Relaxed structures: amorphous Ta68Hf22Sc10 oxide

A learned potential made each cell by melting and quenching, and DFT then relaxed it at 0 K.

A cell of the glass, with its volume free (Hf7O71Sc3Ta21), relaxed in r2SCAN+rVV10:
102
Lattice="10.9635 0 0 0 10.9635 0 0 0 10.9635" pbc="T T T"
O 4.357 2.341 0.132
O 10.073 0.836 0.209
O 6.458 3.827 0.206
O 7.629 10.781 0.221
O 0.279 6.783 0.296
O 9.069 4.731 0.577
Ta 9.414 6.526 0.576
Ta 1.775 7.906 0.662
O 5.587 7.779 1.002
O 5.473 0.054 1.397
O 2.285 3.931 1.498
Ta 4.668 9.306 1.474
O 10.294 9.332 1.462
O 4.608 5.361 1.556
Hf 1.161 1.991 1.812
O 6.688 2.151 2.005
O 7.15 5.686 2.017
Ta 6.21 4.107 2.095
O 2.808 8.965 2.074
O 10.42 3.017 2.217
O 1.907 6.638 2.441
O 9.505 6.861 2.372
O 0.223 0.491 2.842
Ta 3.077 5.149 2.782
Sc 6.658 0.404 3.048
O 2.632 1.634 3.024
O 8.123 9.599 2.997
Ta 10.067 10.079 3.231
O 4.63 3.808 3.392
O 5.564 9.459 3.446
O 7.762 3.892 3.545
O 8.667 1.003 3.637
Ta 9.345 2.869 3.671
Sc 8.411 5.919 3.686
Sc 2.237 8.07 3.957
O 0.304 8.836 3.993
O 3.837 6.588 4.238
O 6.644 6.853 4.234
O 4.941 0.933 4.261
O 2.195 4.243 4.28
Hf 3.504 2.468 4.526
O 10.249 4.412 4.531
Hf 7.389 8.704 4.639
O 8.985 7.484 4.944
O 3.038 9.67 4.852
Ta 4.737 10.223 5.18
O 10.143 2.017 5.312
O 9.502 10.057 5.294
O 7.024 10.637 5.37
Ta 5.285 6.534 5.628
O 7.391 2.263 5.73
O 5.821 4.702 5.669
O 1.875 2.232 5.796
Ta 0.687 3.662 5.777
O 1.356 7.389 5.763
O 5.509 8.512 5.828
Ta 8.641 0.793 5.872
Hf 10.481 8.385 6.041
O 4.571 2.396 6.409
Ta 6.385 3.368 6.86
O 1.484 4.972 6.983
O 3.948 6.178 6.971
O 4.67 10.772 7.013
O 6.757 6.737 7.074
O 0.621 9.671 7.129
O 10.452 3.693 7.239
Ta 2.266 6.952 7.359
O 9.206 7.994 7.54
O 8.881 0.928 7.667
O 7.706 4.214 7.816
O 2.944 8.569 7.987
Ta 4.263 1.48 8.134
O 0.797 6.804 8.518
Ta 7.68 7.461 8.511
O 0.528 1.164 8.594
O 5.724 2.716 8.571
Ta 0.094 4.922 8.634
O 6.778 9.07 8.598
O 2.933 0.053 8.711
O 2.945 2.699 8.659
Hf 4.698 9.449 8.818
Ta 1.159 10.356 8.751
O 9.411 5.821 9.223
O 4.946 7.461 9.268
O 9.967 10.213 9.272
O 5.379 0.41 9.396
Ta 9.778 1.491 9.431
O 10.047 3.357 9.59
O 7.928 2.095 9.923
Hf 8.056 4.175 9.851
O 1.374 4.509 9.87
O 6.976 6.041 9.914
O 4.136 4.821 9.965
O 1.298 9.263 10.366
Ta 2.889 3.331 10.474
Ta 5.12 6.256 10.638
O 8.607 8.051 10.551
O 4.035 9.534 10.714
O 1.714 1.846 10.942
O 3.091 6.955 10.937
Hf 6.208 1.527 10.952
Ta 9.198 9.909 10.953

A cell of the glass, with its volume free (Hf7O71Sc3Ta21), relaxed in r2SCAN+rVV10:
102
Lattice="11.0236 0 0 0 11.0236 0 0 0 11.0236" pbc="T T T"
O 3.342 6.531 0.213
O 6.733 2.69 0.367
O 4.704 8.693 0.442
Ta 10.871 0.798 0.471
O 5.599 5.338 0.527
O 0.155 4.42 0.631
O 2.586 4.271 0.943
O 10.302 10.022 0.987
O 4.269 0.743 1.068
O 1.672 8.501 1.11
O 6.565 0.339 1.179
O 1.343 1.499 1.291
O 9.014 0.922 1.483
Hf 10.772 8.077 1.51
Hf 8.181 10.025 1.471
Ta 3.407 7.955 1.608
Hf 3.206 2.401 1.717
Ta 7.646 2.246 1.916
O 9.321 3.355 2.246
O 10.468 6.104 2.276
Hf 1.247 4.895 2.376
Ta 5.641 5.248 2.372
O 7.5 6.418 2.375
O 4.486 3.852 2.586
O 7.131 4.02 2.694
O 4.884 7.037 2.683
O 9.08 8.579 2.711
O 6.582 9.426 2.658
O 3.855 9.568 2.733
Ta 5.214 10.86 2.691
Ta 8.863 5.128 2.84
O 2.272 6.576 2.884
O 6.581 1.511 3.32
O 2.021 3.195 3.318
O 3.887 1.333 3.526
O 0.48 8.286 3.627
Sc 6.719 7.735 3.748
O 9.823 10.899 3.947
O 0.84 5.209 4.405
O 6.059 5.689 4.411
O 8.883 5.265 4.632
Hf 9.863 9.014 4.62
O 5.728 10.649 4.702
Ta 1.304 6.952 4.76
Ta 2.696 2.273 4.895
O 1.193 1.147 5.024
O 9.668 2.531 5.108
Sc 5.724 1.655 5.217
O 7.945 8.73 5.162
O 4.43 3.399 5.265
Ta 10.369 0.881 5.441
O 2.807 7.962 5.465
O 6.934 3.171 5.676
O 5.742 8.014 5.669
O 10.618 7.376 5.776
Ta 5.715 4.667 5.869
O 3.787 1.153 6.144
O 8.355 0.057 6.228
Sc 8.857 3.93 6.228
Ta 6.67 9.817 6.249
O 10.903 9.986 6.196
O 2.056 3.4 6.319
O 4.425 5.839 6.694
Ta 4.196 7.716 6.724
O 1.567 6.29 6.896
O 4.689 9.711 6.996
O 6.235 0.67 7.11
O 10.493 4.803 7.066
O 7.195 5.234 7.102
O 10.482 1.084 7.451
Ta 10.704 6.709 7.647
Ta 4.026 0.318 7.847
Ta 1.53 4.464 7.756
O 8.466 2.71 7.886
O 2.193 10.776 7.943
Ta 8.151 0.918 8.042
O 7.091 9.212 8.041
Ta 0.256 10.48 8.126
O 8.891 6.813 8.168
O 10.895 8.534 8.432
O 4.326 7.769 8.616
O 4.501 1.865 8.836
O 0.727 3.18 8.882
O 2.98 4.747 8.913
O 9.309 10.469 8.865
Ta 7.221 5.445 9.003
O 5.568 4.684 9.226
O 0.344 5.697 9.189
Hf 8.787 8.5 9.402
O 7.082 0.979 9.57
O 4.856 10.634 9.583
O 6.958 7.149 9.703
Hf 5.632 8.774 9.777
O 0.601 0.07 9.946
O 8.642 4.673 9.982
Ta 10.462 4.01 10.07
Ta 5.437 1.395 10.537
O 10.001 2.202 10.541
Ta 3.937 4.871 10.574
O 7.52 9.349 10.767
O 9.764 7.667 10.891
O 4.249 2.929 10.994

A cell of the glass, with its volume free (Hf6O69Sc3Ta21), relaxed in r2SCAN+rVV10:
99
Lattice="10.636 0 0 0 10.636 0 0 0 10.636" pbc="T T T"
O 7.466 1.793 0.194
O 1.405 5.384 0.31
O 4.299 8.444 0.279
O 5.656 10.619 0.307
O 0.773 8.148 0.425
O 9.912 1.994 0.47
O 1.199 0.287 0.72
Hf 2.768 7.117 0.75
O 7.178 4.634 0.761
O 9.443 10.086 1.082
Ta 10.478 6.428 1.183
Ta 8.255 3.049 1.288
Sc 5.142 4.739 1.289
O 6.779 8.95 1.514
O 9.828 4.618 1.639
O 9.168 7.539 1.884
Hf 4.635 9.609 1.946
Ta 10.57 0.842 2.091
O 1.194 2.915 2.14
O 4.011 6.345 2.231
O 3.913 3.603 2.326
O 1.271 6.626 2.398
O 2.702 8.698 2.378
O 4.022 0.774 2.496
O 6.919 3.192 2.714
Ta 8.255 9.151 2.717
O 9.333 2.215 2.809
Ta 2.923 2.205 2.934
O 6.213 5.59 3.2
O 1.41 0.813 3.345
O 5.161 8.481 3.502
O 9.889 10.213 3.471
O 7.302 0.085 3.604
Hf 10.485 3.771 3.661
Ta 4.812 6.71 3.936
Ta 1.734 7.911 3.952
O 8.84 4.895 4.094
O 7.977 8.035 4.157
O 10.619 7.385 4.417
Ta 6.858 4.127 4.454
O 2.954 6.708 4.606
O 3.077 2.566 4.763
O 8.004 2.666 5.027
Sc 0.522 0.425 5.127
O 0.911 4.567 5.086
O 1.842 9.395 5.135
Ta 7.054 1.018 5.211
O 10.615 2.36 5.262
O 5.69 2.601 5.326
O 4.955 4.874 5.251
Hf 8.983 6.629 5.256
O 5.444 0.039 5.776
O 7.231 5.6 5.802
O 5.105 7.504 5.834
Ta 4.062 3.304 6.24
O 8.195 0.363 6.509
O 10.367 9.788 6.492
O 9.981 5.396 6.748
O 7.188 8.739 6.73
O 1.871 0.682 6.768
Ta 0.273 3.664 6.752
O 1.284 7.426 6.755
Ta 5.275 9.199 6.927
O 2.219 3.255 7.105
Hf 5.739 6.082 7.125
O 9.187 7.483 7.167
O 3.416 9.126 7.336
Ta 1.551 9.33 7.259
O 9.201 2.994 7.399
O 4.195 4.867 7.59
Ta 8.746 9.378 7.591
O 4.361 2.125 7.691
Ta 0.218 6.645 8.075
O 7.04 1.895 8.445
O 7.061 5.207 8.38
O 5.507 7.656 8.421
Ta 2.341 1.612 8.498
O 0.792 4.787 8.481
O 0.008 8.611 8.636
O 5.717 10.137 8.564
O 0.443 2.236 8.752
O 9.431 0.186 9.01
Ta 8.852 2.069 9.004
O 1.527 10.394 8.964
Hf 2.818 5.026 9.102
O 2.056 6.917 9.113
O 7.933 8.904 9.328
O 3.636 0.886 9.65
Ta 5.511 1.493 9.677
O 2.466 3.162 9.822
Ta 7.864 5.638 9.94
O 9.656 6.42 9.893
O 8.982 3.823 9.962
Ta 6.154 8.795 10.032
Ta 0.126 9.777 10.275
O 5.166 3.077 10.486
O 4.031 5.69 10.492
Sc 0.618 3.513 10.587
O 6.726 6.957 10.556

A cell of the glass, with its volume free (Hf7O71Sc3Ta21), relaxed in r2SCAN+rVV10:
102
Lattice="11.0937 0 0 0 11.0937 0 0 0 11.0937" pbc="T T T"
Ta 9.082 2.891 0.133
O 6.541 10.736 0.141
O 6.984 4.177 0.171
O 10.992 6.719 0.196
Hf 10.38 8.97 0.189
O 10.43 1.743 0.395
O 2.468 5.14 0.367
O 8.427 8.65 0.373
Ta 4.817 0.43 0.559
O 4.566 2.352 0.576
Ta 6.607 8.906 0.689
O 4.572 9.472 0.897
O 7.739 1.889 1.031
O 6.028 6.931 1.047
Hf 2.571 9.617 1.231
O 0.686 10.74 1.175
Hf 2.845 3.427 1.259
O 2.552 7.526 1.584
Sc 6.116 3.136 1.756
O 9.332 3.861 1.777
O 9.07 10.904 1.965
O 3.363 0.315 2.084
O 10.635 8.821 2.223
O 5.879 0.939 2.292
O 4.49 4.17 2.318
O 6.89 9.234 2.509
O 1.427 3.218 2.697
O 9.056 6.263 2.728
Ta 7.718 0.926 2.827
O 6.745 5.013 2.83
Ta 10.699 10.714 2.914
O 2.244 9.391 3.328
Ta 8.53 4.596 3.353
O 7.568 2.724 3.467
O 9.878 1.404 3.624
Ta 5.022 5.631 3.578
O 0.55 6.838 3.598
Ta 2.28 7.352 3.581
O 1.094 0.648 3.749
O 3.072 5.656 3.665
O 4.949 7.533 3.787
Hf 9.828 7.741 3.755
Ta 0.368 2.512 4.004
Ta 3.091 0.063 4.193
Hf 6.205 9.075 4.339
O 10.283 4.059 4.392
O 7.441 10.943 4.396
O 3.558 1.882 4.486
O 10.014 9.77 4.473
O 4.665 10.258 4.474
O 7.863 7.727 4.596
O 5.438 5.079 5.232
O 8.25 5.185 5.323
O 2.393 7.581 5.488
O 9.982 6.977 5.639
O 1.149 2.59 5.699
Sc 8.556 10.486 6.014
O 2.645 0.074 6.079
Ta 9.988 5.034 6.177
O 6.975 9.16 6.298
Ta 2.948 2.2 6.373
O 0.807 5.337 6.439
Ta 8.073 7.478 6.495
O 3.627 3.853 6.735
O 4.831 1.175 7.027
O 9.64 3.31 6.987
Ta 1.84 6.768 7.093
O 10.184 0.113 7.166
O 7.755 0.877 7.24
Sc 5.206 4.939 7.228
O 9.214 8.875 7.196
O 6.414 6.856 7.308
O 3.679 6.464 7.51
O 0.942 8.375 7.45
O 9.312 5.993 7.769
Ta 9.541 1.78 8.045
O 6.239 3.38 7.987
O 4.328 9.302 7.976
Ta 6.228 1.587 8.178
O 2.584 1.766 8.181
Ta 10.838 9.633 8.257
Hf 3.38 11.064 8.448
Ta 4.899 7.665 8.629
O 1.396 10.585 8.714
O 11.072 1.911 8.974
O 1.086 6.225 9.044
O 5.366 5.646 9.308
O 10.236 8.132 9.359
O 5.121 0.774 9.549
O 8.272 2.081 9.45
Ta 10.146 6.084 9.638
O 3.467 7.448 9.913
O 6.217 8.101 9.891
O 10.302 10.527 9.934
O 9.973 4.278 10.066
O 8.332 6.358 10.175
Hf 0.936 0.838 10.449
O 3.025 11.02 10.611
Ta 6.609 5.901 10.69
Ta 1.921 6.82 10.84
O 1.367 8.751 10.86
O 1.912 2.377 11.046

A cell of the glass, with its volume free (Hf7O71Sc3Ta21), relaxed in r2SCAN+rVV10:
102
Lattice="11.2029 0 0 0 11.2029 0 0 0 11.2029" pbc="T T T"
O 1.113 0.863 0.112
O 4.995 4.001 0.065
O 5.298 9.241 0.14
O 8.781 9.877 0.095
Hf 5.592 2.08 0.463
O 3.184 5.705 0.468
O 0.349 6.082 0.661
O 6.703 0.154 1.09
O 3.065 10.391 1.086
Ta 5.05 5.905 1.177
O 9.9 3.905 1.44
Hf 10.919 7.932 1.45
Hf 0.635 4.211 1.493
O 6.953 5.888 1.508
O 9.244 0.734 1.631
Sc 2.376 1.357 1.61
O 7.024 2.905 1.648
Ta 8.107 4.379 1.614
Ta 5.027 10.386 1.641
O 4.525 1.049 1.883
O 2.633 3.355 1.937
O 0.284 9.837 1.922
Ta 8.246 10.326 1.941
O 1.745 7.744 2.16
O 9.045 8.402 2.287
O 0.446 2.144 2.417
O 4.888 7.297 2.422
Ta 2.072 9.629 2.534
O 4.817 4.666 2.646
O 6.528 9.618 2.757
Ta 10.19 1.267 3.191
O 10.74 6.806 3.167
O 4.11 9.521 3.179
O 1.288 4.969 3.262
O 8.543 5.178 3.436
O 2.177 0.164 3.487
Ta 3.194 4.347 3.528
O 8.985 10.699 3.752
O 9.143 2.577 3.941
Ta 9.01 7.054 4.016
Hf 1.396 6.926 4.139
O 7.251 7.639 4.131
Ta 5.48 8.315 4.06
O 1.732 8.989 4.412
O 3.124 6.04 4.461
O 11.101 0.401 4.672
O 3.588 3.075 4.792
Hf 8.587 3.969 5.313
O 9.919 8.199 5.317
O 5.565 9.676 5.416
Ta 1.779 10.875 5.432
O 5.154 7.119 5.516
O 6.699 4.759 5.58
O 9.134 5.964 5.711
Hf 9.852 10.257 5.723
O 0.564 6.537 5.92
O 2.033 1.395 6.288
O 8.026 9.595 6.303
O 3.235 10.318 6.442
O 1.648 4.104 6.531
O 0.526 10.013 6.542
O 7.841 2.565 6.554
O 10.141 3.629 6.557
Ta 3.039 2.927 6.704
Ta 5.647 5.737 6.706
O 4.003 4.952 6.952
O 9.561 0.497 7.073
Ta 10.256 6.893 7.111
O 2.691 7.793 7.079
Ta 6.437 9.918 7.086
O 4.936 2.533 7.151
Sc 2.091 5.881 7.27
O 6.489 0.473 7.418
Ta 9.772 2.212 7.746
Ta 6.562 2.326 8.035
O 9.849 8.559 7.992
O 6.387 6.945 8.063
Ta 2.929 9.274 8.129
O 6.443 4.399 8.312
O 8.976 5.882 8.292
O 4.856 9.214 8.335
O 0.374 6.429 8.417
O 2.86 2.889 8.741
O 0.156 1.939 8.784
O 7.371 9.459 8.903
O 2.26 11.032 8.88
O 8.438 2.53 8.981
O 2.71 5.452 9.219
Ta 7.48 5.595 9.395
Ta 1.757 1.41 9.7
O 2.429 8.371 9.723
O 6.046 1.774 9.792
Hf 5.947 8.261 9.789
Ta 9.112 8.805 9.797
Sc 1.411 6.723 10.208
O 7.947 7.421 10.282
Ta 3.168 4.055 10.458
O 5.7 6.377 10.478
O 10.723 8.158 10.596
O 8.085 4.63 10.834
O 3.412 1.999 10.938
O 1.363 3.652 10.873

A cell of the glass, with its volume free (Hf7O71Sc3Ta21), relaxed in r2SCAN+rVV10:
102
Lattice="10.9717 0 0 0 10.9717 0 0 0 10.9717" pbc="T T T"
O 0.923 0.148 0.24
O 3.281 5.373 0.249
O 9.04 2.871 0.314
Hf 4.782 9.474 0.567
O 8.636 10.421 0.622
O 5.086 7.429 0.681
O 3.787 0.318 0.845
O 10.576 5.191 0.951
O 1.564 7.138 1.002
O 8.021 7.709 1.001
Ta 2.075 1.489 1.079
Hf 1.355 9.277 1.221
O 5.954 2.859 1.594
O 0.511 2.523 1.724
Ta 3.372 6.644 1.68
O 3.24 8.723 1.715
O 7.846 4.332 1.776
Ta 9.866 3.51 1.917
O 10.608 8.414 1.94
O 5.96 10.259 1.942
Ta 8.824 9.136 2.031
Hf 5.173 1.112 2.291
O 4.824 5.444 2.484
Sc 0.446 6.418 2.527
O 3.28 2.128 2.562
O 1.506 10.937 2.599
Ta 6.361 4.532 2.95
O 9.698 10.744 2.876
O 2.323 6.094 3.134
O 10.093 4.967 3.297
O 9.235 2.415 3.375
O 6.949 0.889 3.498
O 7.916 8.872 3.615
O 7.439 5.945 3.715
O 4.966 8.443 3.752
Ta 0.078 0.534 3.887
O 4.51 0.594 4.169
O 1.242 2.045 4.324
O 6.59 3.293 4.321
O 10.563 7.255 4.341
Sc 6.348 9.928 4.274
Ta 3.122 1.899 4.548
Ta 9.054 6.02 4.655
Ta 7.952 1.823 4.76
O 3.834 3.511 5.031
O 0.583 10.136 4.974
O 4.865 6.018 5.248
O 2.49 8.1 5.194
Ta 4.34 7.81 5.347
O 9.756 1.089 5.44
O 9.06 4.378 5.627
O 7.653 0.081 5.766
Hf 0.63 8.303 5.804
O 8.392 6.959 6.149
O 5.696 9.079 6.083
O 2.776 1.233 6.346
O 2.694 5.34 6.518
O 7.524 2.529 6.606
Ta 4.491 4.627 6.571
O 6.438 5.119 6.829
O 9.883 9.127 6.767
O 0.537 3.457 6.908
O 0.177 6.565 6.912
Ta 9.208 10.929 7.05
O 5.051 2.813 7.176
Ta 8.001 4.364 7.249
O 4.082 7.852 7.443
O 0.031 0.777 7.581
Ta 1.63 1.949 7.622
Ta 1.173 5.102 7.612
O 1.473 9.077 7.632
Hf 8.838 7.72 7.938
O 7.767 9.539 8
O 5.63 0.147 8.236
Hf 5.714 9.056 8.157
O 8.184 1.015 8.32
Ta 6.26 1.897 8.286
O 9.026 5.589 8.273
O 4.464 5.129 8.45
O 2.538 3.536 8.475
Ta 2.627 8.116 8.744
O 6.893 7.345 8.791
O 7.49 3.453 8.938
O 2.069 6.378 8.943
O 2.152 0.916 9.049
O 9.705 10.276 9.192
Sc 0.714 10.522 9.228
O 0.212 4.58 9.289
O 4.143 9.073 9.568
O 9.993 7.472 9.654
O 5.229 2.722 9.808
Ta 3.879 4.113 9.95
Ta 7.928 10.696 9.901
Ta 9.988 5.68 10.157
O 1.656 8.974 10.206
O 6.499 9.437 10.259
O 7.047 1.365 10.445
O 8.177 5.27 10.579
Hf 6.751 6.788 10.726
O 5.817 4.9 10.797
O 2.727 2.791 10.93
Ta 7.137 3.4 10.96
